Relaxed structures from a DFT study of Cl at the Σ9 (221)[1-10] symmetric tilt grain boundary in fcc Rh

They can include metastable forms and reference structures, such as a clean host or a free molecule. Learned potentials proposed many of the starting structures, and made any amorphous part.

A bicrystal and its third vector (ClRh151), relaxed in r2SCAN:
152
Lattice="5.3749 8.0623 0.0041 -5.3749 8.0623 0.0042 -0.0003 0.0126 24.6387" pbc="T T T"
Rh 0.671 2.05 0.543
Rh -2.015 10.111 0.546
Rh 0.67 10.111 0.546
Rh 3.359 10.113 0.543
Rh -0.673 4.209 1.099
Rh 2.015 4.208 1.105
Rh -0.673 12.273 1.115
Rh 2.014 12.271 1.105
Rh -2.016 6.548 1.676
Rh 0.67 6.548 1.68
Rh 3.358 6.549 1.674
Rh 0.671 14.612 1.678
Rh -3.36 8.731 2.37
Rh -0.673 8.728 2.367
Rh 2.014 8.731 2.366
Rh 4.702 8.729 2.364
Rh 0.671 2.918 3.012
Rh -2.015 10.98 3.016
Rh 0.669 10.98 3.016
Rh 3.358 10.98 3.012
Rh -3.362 5.169 3.6
Rh -0.673 5.168 3.602
Rh 2.016 5.169 3.604
Rh -0.673 13.231 3.621
Rh -4.704 7.392 4.241
Rh -2.018 7.389 4.243
Rh 0.672 7.389 4.247
Rh 3.359 7.392 4.241
Rh -0.673 1.567 4.901
Rh -3.362 9.629 4.905
Rh -0.673 9.626 4.906
Rh 2.017 9.63 4.9
Rh -2.017 3.834 5.509
Rh 0.671 3.834 5.513
Rh -2.023 11.887 5.524
Rh 0.677 11.887 5.524
Rh -0.673 6.05 6.148
Rh -3.363 6.05 6.146
Rh -0.673 14.11 6.143
Rh 2.017 6.05 6.151
Rh -4.71 8.263 6.795
Rh -2.018 8.265 6.785
Rh 0.672 8.265 6.785
Rh 3.365 8.263 6.791
Rh -0.673 2.467 7.387
Rh -3.356 10.533 7.391
Rh -0.673 10.534 7.392
Rh 2.011 10.534 7.386
Rh -2.018 4.713 8.047
Rh 0.673 4.713 8.051
Rh -2.016 12.774 8.058
Rh 0.67 12.775 8.058
Rh -3.378 6.935 8.697
Rh -0.673 6.929 8.692
Rh 2.032 6.935 8.701
Rh -0.673 14.989 8.725
Rh 0.677 1.135 9.263
Rh -2.012 9.19 9.279
Rh 0.667 9.19 9.279
Rh 3.352 9.197 9.263
Rh -0.673 3.361 9.909
Rh 2.014 3.367 9.938
Rh -0.673 11.432 9.933
Rh 2.014 11.43 9.937
Rh -2.017 5.548 10.624
Rh 0.672 5.548 10.629
Rh 3.343 5.53 10.626
Rh 0.686 13.593 10.63
Rh -3.308 7.868 11.165
Rh -0.672 7.899 11.196
Rh 1.963 7.868 11.17
Rh 0.71 2.037 11.759
Cl 4.696 8.166 11.848
Rh -2.013 10.058 11.766
Rh 0.667 10.059 11.766
Rh 3.317 10.103 11.759
Rh -0.673 14.109 12.839
Rh -3.362 6.039 12.865
Rh -0.673 6.038 12.864
Rh 2.015 6.038 12.869
Rh -2.022 3.885 13.434
Rh 0.676 3.883 13.437
Rh -2.014 11.933 13.423
Rh 0.667 11.934 13.423
Rh -3.354 9.614 14.028
Rh -0.673 9.61 14.005
Rh 2.007 9.615 14.024
Rh -0.673 1.584 14.076
Rh -4.694 7.411 14.729
Rh -2.017 7.425 14.686
Rh 0.671 7.425 14.69
Rh 3.347 7.411 14.73
Rh -3.367 5.169 15.34
Rh -0.673 5.171 15.333
Rh 2.02 5.169 15.344
Rh -0.673 13.229 15.345
Rh -2.015 10.983 15.944
Rh 0.668 10.983 15.944
Rh 0.674 2.925 15.951
Rh 3.354 10.988 15.951
Rh -3.358 8.757 16.589
Rh -0.673 8.759 16.576
Rh 2.012 8.757 16.585
Rh 4.702 8.752 16.599
Rh -2.015 6.516 17.23
Rh 0.669 6.516 17.234
Rh 3.356 6.513 17.244
Rh 0.672 14.575 17.249
Rh -0.673 4.26 17.848
Rh -0.673 12.318 17.848
Rh 2.015 4.258 17.857
Rh 2.013 12.32 17.857
Rh 0.672 2.04 18.489
Rh -2.017 10.099 18.484
Rh 0.67 10.099 18.484
Rh 3.356 10.103 18.489
Rh -3.36 7.883 19.118
Rh -0.673 7.884 19.112
Rh 2.014 7.883 19.122
Rh 4.702 7.884 19.119
Rh -2.017 5.623 19.726
Rh 0.67 5.623 19.73
Rh 3.359 5.623 19.734
Rh 0.669 13.685 19.738
Rh -0.673 3.38 20.385
Rh 2.015 3.381 20.391
Rh -0.673 11.443 20.39
Rh 2.013 11.443 20.391
Rh 0.671 1.157 21.032
Rh -2.015 9.219 21.029
Rh 0.669 9.219 21.029
Rh 3.357 9.22 21.032
Rh -3.362 6.97 21.621
Rh -0.673 6.97 21.618
Rh 2.015 6.97 21.626
Rh -0.673 15.031 21.629
Rh -2.017 4.721 22.264
Rh 0.67 4.721 22.268
Rh -2.017 12.78 22.272
Rh 0.67 12.78 22.272
Rh -0.673 2.534 22.946
Rh -3.36 10.598 22.958
Rh -0.673 10.596 22.955
Rh 2.013 10.598 22.954
Rh -4.705 8.261 23.541
Rh -2.017 8.263 23.535
Rh 0.67 8.263 23.535
Rh 3.358 8.261 23.537
Rh -3.36 6.1 24.088
Rh -0.673 6.101 24.085
Rh 2.013 6.1 24.092
Rh -0.673 14.16 24.095

A bicrystal and its third vector (ClRh75), relaxed in r2SCAN:
76
Lattice="5.3749 0 0 2.6874 8.0623 0.0131 0.0002 0.0399 24.6739" pbc="T T T"
Rh 3.359 2.058 0.545
Rh 6.05 2.058 0.545
Rh 2.017 4.219 1.116
Rh 4.704 4.215 1.112
Rh 3.359 6.556 1.678
Rh 6.05 6.556 1.679
Rh 2.017 0.676 2.367
Rh 4.704 0.676 2.363
Rh 3.361 2.923 3.017
Rh 6.048 2.923 3.017
Rh 2.017 5.175 3.623
Rh 4.704 5.173 3.604
Rh 3.365 7.396 4.245
Rh 6.044 7.396 4.245
Rh 2.017 1.569 4.904
Rh 4.704 1.566 4.906
Rh 3.358 3.828 5.523
Rh 6.051 3.828 5.523
Rh 2.017 6.05 6.146
Rh 4.705 6.053 6.145
Rh 0.671 0.204 6.793
Rh 3.364 0.204 6.793
Rh 2.017 2.481 7.396
Rh 4.704 2.464 7.386
Rh 3.361 4.717 8.056
Rh 6.048 4.717 8.056
Rh 4.704 6.931 8.693
Rh 7.392 6.93 8.73
Rh 0.667 1.131 9.275
Rh 3.367 1.131 9.275
Rh 2.017 3.379 9.946
Rh 4.705 3.355 9.912
Rh 3.373 5.542 10.634
Rh 6.036 5.543 10.634
Rh 4.704 7.845 11.109
Rh 0.714 2.057 11.777
Rh 3.321 2.054 11.776
Cl 4.71 0.164 11.864
Rh 4.704 6.074 12.884
Rh 7.392 6.097 12.856
Rh 3.354 3.919 13.453
Rh 6.055 3.92 13.454
Rh 2.017 1.617 14.074
Rh 4.705 1.63 14.109
Rh 3.372 7.457 14.755
Rh 6.037 7.457 14.755
Rh 2.017 5.211 15.375
Rh 4.704 5.214 15.363
Rh 3.36 2.972 15.99
Rh 6.05 2.972 15.99
Rh 2.017 0.735 16.622
Rh 4.705 0.738 16.628
Rh 3.361 6.559 17.277
Rh 6.048 6.559 17.277
Rh 2.017 4.311 17.89
Rh 4.705 4.307 17.888
Rh 3.36 2.088 18.523
Rh 6.049 2.088 18.523
Rh 4.705 7.931 19.16
Rh 7.392 7.933 19.156
Rh 3.361 5.675 19.772
Rh 6.048 5.675 19.772
Rh 2.017 3.433 20.425
Rh 4.705 3.432 20.428
Rh 0.674 1.209 21.065
Rh 3.361 1.209 21.065
Rh 4.705 7.023 21.663
Rh 7.392 7.025 21.665
Rh 3.361 4.774 22.308
Rh 6.049 4.774 22.308
Rh 2.017 2.586 22.984
Rh 4.705 2.586 22.986
Rh 0.673 0.257 23.576
Rh 3.361 0.257 23.576
Rh 4.705 6.154 24.129
Rh 7.392 6.154 24.129
